Relaxed structures: Cmcm KCuO2(110) on Fd-3m Si(110)

3 cells of KCuO2(110) on 5 of Si(110), with [001] along [001]; the film is strained by +3.5% and +0.5% in the plane and −3.2% along its normal. The learned potential PET-MAD placed the film on the substrate, for up to three pairs of terminations. DFT then relaxed up to 6 Å on each side of the interface, with the rest of the substrate held and the rest of the film rigid, and the same atoms of each slab alone.

The interface (36 Cu, 10 H, 36 K, 72 O and 120 Si atoms), relaxed in r2SCAN+rVV10:
274
Lattice="0 5.431 0 -19.2015 0 0 0 0 60.48" pbc="T T F"
H -19.193 2.223 7.336
H -15.353 2.223 7.336
H -11.513 2.223 7.336
H -7.673 2.223 7.336
H -3.832 2.223 7.336
H -17.27 4.58 7.336
H -13.43 4.58 7.336
H -9.589 4.58 7.336
H -5.749 4.58 7.336
H -1.909 4.58 7.336
Si -17.274 0.02 8.552
Si -13.434 0.02 8.552
Si -9.593 0.02 8.552
Si -5.753 0.02 8.552
Si -1.913 0.02 8.552
Si -19.193 1.355 8.553
Si -15.353 1.355 8.553
Si -11.513 1.355 8.553
Si -7.672 1.355 8.553
Si -3.832 1.355 8.553
Si -19.196 2.723 10.452
Si -15.355 2.723 10.452
Si -11.515 2.723 10.452
Si -7.675 2.723 10.452
Si -3.834 2.723 10.452
Si -17.275 4.077 10.451
Si -13.434 4.077 10.451
Si -9.594 4.077 10.451
Si -5.754 4.077 10.451
Si -1.913 4.077 10.451
Si -17.279 0.004 12.366
Si -13.439 0.004 12.366
Si -9.598 0.004 12.366
Si -5.758 0.004 12.366
Si -1.918 0.004 12.366
Si -19.198 1.359 12.365
Si -15.357 1.359 12.365
Si -11.517 1.359 12.365
Si -7.677 1.359 12.365
Si -3.836 1.359 12.365
Si -15.361 2.716 14.279
Si -11.521 2.716 14.279
Si -7.681 2.716 14.279
Si -3.84 2.716 14.279
Si 0 2.716 14.279
Si -17.281 4.073 14.279
Si -13.441 4.073 14.279
Si -9.601 4.073 14.279
Si -5.76 4.073 14.279
Si -1.92 4.073 14.279
Si -17.281 0 16.2
Si -13.441 0 16.2
Si -9.601 0 16.2
Si -5.76 0 16.2
Si -1.92 0 16.2
Si -15.361 1.358 16.2
Si -11.521 1.358 16.2
Si -7.681 1.358 16.2
Si -3.84 1.358 16.2
Si 0 1.358 16.2
Si -15.361 2.716 18.12
Si -11.521 2.716 18.12
Si -7.681 2.716 18.12
Si -3.84 2.716 18.12
Si 0 2.716 18.12
Si -17.281 4.073 18.12
Si -13.441 4.073 18.12
Si -9.601 4.073 18.12
Si -5.76 4.073 18.12
Si -1.92 4.073 18.12
Si -17.281 0 20.04
Si -13.441 0 20.04
Si -9.601 0 20.04
Si -5.76 0 20.04
Si -1.92 0 20.04
Si -15.361 1.358 20.04
Si -11.521 1.358 20.04
Si -7.681 1.358 20.04
Si -3.84 1.358 20.04
Si 0 1.358 20.04
Si -15.361 2.716 21.96
Si -11.521 2.716 21.96
Si -7.681 2.716 21.96
Si -3.84 2.716 21.96
Si 0 2.716 21.96
Si -17.281 4.073 21.96
Si -13.441 4.073 21.96
Si -9.601 4.073 21.96
Si -5.76 4.073 21.96
Si -1.92 4.073 21.96
Si -17.281 0 23.88
Si -13.441 0 23.88
Si -9.601 0 23.88
Si -5.76 0 23.88
Si -1.92 0 23.88
Si -15.361 1.358 23.88
Si -11.521 1.358 23.88
Si -7.681 1.358 23.88
Si -3.84 1.358 23.88
Si 0 1.358 23.88
Si -17.291 4.024 25.738
Si -15.336 2.713 25.812
Si -11.528 2.744 25.769
Si -7.698 2.702 25.829
Si -3.858 2.738 25.794
Si -0.022 2.688 25.839
Si -13.448 4.091 25.827
Si -9.583 4.098 25.844
Si -5.803 4.065 25.774
Si -1.915 4.064 25.791
Si -17.28 0.075 27.513
Si -11.561 1.304 27.599
Si -3.878 1.26 27.618
Si -1.93 0 27.714
Si -9.565 0.107 27.749
Si -15.334 1.332 27.731
Si -5.833 5.425 27.667
Si -0.008 1.385 27.831
Si -13.461 5.33 27.841
Si -7.66 1.513 27.872
Si -11.429 2.679 29.442
Si -2.049 3.772 29.35
Si -17.197 4.171 29.356
Si -3.997 2.466 29.581
Si -5.608 4.187 29.642
Si -15.451 2.624 29.7
Si -9.65 4.227 29.694
Si -19.11 2.875 29.753
Si -7.627 2.928 29.933
Si -13.405 3.916 29.862
O -17.126 5.12 30.715
O -11.118 1.751 30.785
O -5.146 5.2 30.825
O -7.607 2.153 31.324
O -18.951 2.499 31.302
O -13.239 4.596 31.292
Cu -2.862 3.205 31.442
Cu -3.643 0.708 31.483
Cu -16.175 1.073 31.603
Cu -10.179 0.35 31.659
K -0.312 0.146 31.888
Cu -10.303 3.144 31.896
Cu -16.375 3.671 31.867
O -2.802 4.714 32.43
K -7.016 0.023 32.47
K -13.04 1.359 32.495
O -2.732 1.782 32.605
O -15.622 2.301 32.783
O -9.541 4.534 32.789
O -16.125 5.152 32.97
O -10.272 1.682 33.098
K -0.826 3.092 33.661
K -13.938 3.957 33.695
K -8.008 2.823 33.802
K -3.146 0.475 34.957
K -9.711 0.381 35.236
K -16.041 0.807 35.231
O -13.726 1.931 35.893
O -7.337 4.596 35.883
O -0.95 4.599 35.944
O -0.972 1.915 36.001
O -7.394 1.904 36.078
O -13.809 4.615 36.128
Cu -19.051 0.543 36.413
Cu -12.65 0.543 36.413
Cu -6.25 0.543 36.413
Cu -19.009 3.262 36.445
Cu -12.608 3.262 36.445
Cu -6.208 3.262 36.445
O -17.888 1.892 36.854
O -11.487 1.892 36.854
O -5.087 1.892 36.854
O -17.883 4.649 36.85
O -11.483 4.649 36.85
O -5.082 4.649 36.85
K -15.656 3.253 37.552
K -9.256 3.253 37.552
K -2.855 3.253 37.552
K -17.549 0.549 39.204
K -11.148 0.549 39.204
K -4.747 0.549 39.204
O -15.319 1.914 39.903
O -8.919 1.914 39.903
O -2.518 1.914 39.903
O -15.325 4.587 39.904
O -8.924 4.587 39.904
O -2.524 4.587 39.904
Cu -14.2 0.543 40.315
Cu -7.799 0.543 40.315
Cu -1.399 0.543 40.315
Cu -14.158 3.262 40.348
Cu -7.757 3.262 40.348
Cu -1.357 3.262 40.348
O -13.037 1.892 40.757
O -6.636 1.892 40.757
O -0.236 1.892 40.757
O -13.032 4.649 40.753
O -6.631 4.649 40.753
O -0.231 4.649 40.753
K -17.206 3.253 41.455
K -10.805 3.253 41.455
K -4.405 3.253 41.455
K -19.098 0.549 43.107
K -12.697 0.549 43.107
K -6.297 0.549 43.107
O -16.868 1.914 43.805
O -10.468 1.914 43.805
O -4.067 1.914 43.805
O -16.874 4.587 43.807
O -10.473 4.587 43.807
O -4.073 4.587 43.807
Cu -15.749 0.543 44.218
Cu -9.348 0.543 44.218
Cu -2.948 0.543 44.218
Cu -15.707 3.262 44.251
Cu -9.306 3.262 44.251
Cu -2.906 3.262 44.251
O -14.586 1.892 44.659
O -8.185 1.892 44.659
O -1.785 1.892 44.659
O -14.581 4.649 44.656
O -8.181 4.649 44.656
O -1.78 4.649 44.656
K -18.755 3.253 45.358
K -12.354 3.253 45.358
K -5.954 3.253 45.358
K -14.247 0.549 47.01
K -7.846 0.549 47.01
K -1.446 0.549 47.01
O -18.418 1.914 47.708
O -12.017 1.914 47.708
O -5.617 1.914 47.708
O -18.423 4.587 47.71
O -12.023 4.587 47.71
O -5.622 4.587 47.71
Cu -17.298 0.543 48.121
Cu -10.898 0.543 48.121
Cu -4.497 0.543 48.121
Cu -17.256 3.262 48.154
Cu -10.856 3.262 48.154
Cu -4.455 3.262 48.154
O -16.135 1.892 48.562
O -9.735 1.892 48.562
O -3.334 1.892 48.562
O -16.131 4.649 48.558
O -9.73 4.649 48.558
O -3.33 4.649 48.558
K -13.957 3.265 49.332
K -7.556 3.265 49.332
K -1.156 3.265 49.332
K -16.107 0.549 50.962
K -9.707 0.549 50.962
K -3.306 0.549 50.962
O -13.989 1.918 51.917
O -7.589 1.918 51.917
O -1.188 1.918 51.917
O -13.989 4.61 51.917
O -7.588 4.61 51.917
O -1.188 4.61 51.917
Cu -12.81 0.549 52.174
Cu -6.409 0.549 52.174
Cu -0.009 0.549 52.174
Cu -19.184 3.265 52.184
Cu -12.783 3.265 52.184
Cu -6.383 3.265 52.184
O -18.009 1.893 52.389
O -11.608 1.893 52.389
O -5.208 1.893 52.389
O -18.008 4.638 52.385
O -11.608 4.638 52.385
O -5.207 4.638 52.385
K -15.94 3.261 53.191
K -9.539 3.261 53.191
K -3.139 3.261 53.191

The strained slab of Cmcm KCuO2(110) alone (36 Cu, 36 K and 72 O atoms), relaxed in r2SCAN+rVV10:
144
Lattice="0 5.431 0 -19.2015 0 0 0 0 35.84" pbc="T T F"
K -14.034 0.578 7.03
K -7.635 0.578 7.03
K -1.234 0.578 7.031
O -18.383 1.948 7.829
O -11.982 1.947 7.832
O -5.582 1.947 7.828
O -18.383 4.641 7.83
O -11.982 4.64 7.832
O -5.582 4.64 7.828
Cu -17.209 0.579 8.048
Cu -4.409 0.578 8.049
Cu -10.808 0.578 8.051
Cu -17.182 3.294 8.062
Cu -10.781 3.294 8.065
Cu -4.381 3.294 8.062
O -16 1.92 8.319
O -9.6 1.919 8.321
O -3.2 1.919 8.321
O -16 4.669 8.319
O -9.6 4.669 8.322
O -3.2 4.669 8.321
K -13.882 3.294 9.238
K -7.48 3.293 9.238
K -1.08 3.294 9.238
K -16 0.579 10.877
K -9.599 0.578 10.878
K -3.199 0.578 10.877
O -13.826 1.956 11.657
O -7.425 1.956 11.657
O -1.025 1.956 11.657
O -13.827 4.629 11.657
O -7.426 4.629 11.656
O -1.026 4.629 11.656
Cu -19.105 0.575 12.057
Cu -12.705 0.575 12.057
Cu -6.304 0.575 12.057
Cu -19.063 3.294 12.09
Cu -12.663 3.294 12.09
Cu -6.262 3.294 12.09
O -17.942 1.924 12.498
O -11.542 1.924 12.498
O -5.141 1.924 12.498
O -17.938 4.681 12.495
O -11.537 4.681 12.495
O -5.137 4.681 12.495
K -15.711 3.285 13.197
K -9.31 3.285 13.197
K -2.91 3.285 13.197
K -17.603 0.58 14.849
K -11.203 0.58 14.849
K -4.802 0.58 14.849
O -15.374 1.946 15.547
O -8.973 1.946 15.547
O -2.573 1.946 15.547
O -15.379 4.619 15.548
O -8.979 4.619 15.548
O -2.578 4.619 15.548
Cu -14.254 0.575 15.96
Cu -7.854 0.575 15.96
Cu -1.453 0.575 15.96
Cu -14.212 3.294 15.992
Cu -7.811 3.294 15.992
Cu -1.411 3.294 15.992
O -13.091 1.924 16.401
O -6.691 1.924 16.401
O -0.29 1.924 16.401
O -13.086 4.681 16.397
O -6.686 4.681 16.397
O -0.285 4.681 16.397
K -17.26 3.285 17.1
K -10.86 3.285 17.1
K -4.459 3.285 17.1
K -19.152 0.58 18.751
K -12.752 0.58 18.751
K -6.351 0.58 18.751
O -16.923 1.946 19.45
O -10.522 1.946 19.45
O -4.122 1.946 19.45
O -16.928 4.619 19.451
O -10.528 4.619 19.451
O -4.127 4.619 19.451
Cu -15.803 0.575 19.863
Cu -9.403 0.575 19.863
Cu -3.002 0.575 19.863
Cu -15.761 3.294 19.895
Cu -9.361 3.294 19.895
Cu -2.96 3.294 19.895
O -14.64 1.924 20.304
O -8.24 1.924 20.304
O -1.839 1.924 20.304
O -14.636 4.681 20.3
O -8.235 4.681 20.3
O -1.835 4.681 20.3
K -18.809 3.285 21.002
K -12.409 3.285 21.002
K -6.008 3.285 21.002
K -14.301 0.58 22.654
K -7.901 0.58 22.654
K -1.5 0.58 22.654
O -18.472 1.946 23.352
O -12.072 1.946 23.352
O -5.671 1.946 23.352
O -18.478 4.619 23.354
O -12.077 4.619 23.354
O -5.677 4.619 23.354
Cu -17.353 0.575 23.765
Cu -10.952 0.575 23.765
Cu -4.552 0.575 23.765
Cu -17.311 3.294 23.798
Cu -10.91 3.294 23.798
Cu -4.51 3.294 23.798
O -16.19 1.924 24.207
O -9.789 1.924 24.207
O -3.389 1.924 24.207
O -16.185 4.681 24.203
O -9.785 4.681 24.203
O -3.384 4.681 24.203
K -14.011 3.297 24.976
K -7.611 3.297 24.976
K -1.21 3.297 24.976
K -16.162 0.581 26.606
K -9.761 0.581 26.606
K -3.361 0.581 26.606
O -14.044 1.95 27.561
O -7.643 1.95 27.561
O -1.243 1.95 27.561
O -14.043 4.642 27.562
O -7.643 4.642 27.562
O -1.242 4.642 27.562
Cu -12.864 0.581 27.819
Cu -6.464 0.581 27.819
Cu -0.063 0.581 27.819
Cu -12.838 3.297 27.828
Cu -6.437 3.297 27.828
Cu -0.037 3.297 27.828
O -18.063 1.925 28.034
O -11.663 1.925 28.034
O -5.262 1.925 28.034
O -18.063 4.669 28.03
O -11.662 4.669 28.03
O -5.262 4.669 28.03
K -15.994 3.293 28.836
K -9.594 3.293 28.836
K -3.193 3.293 28.836
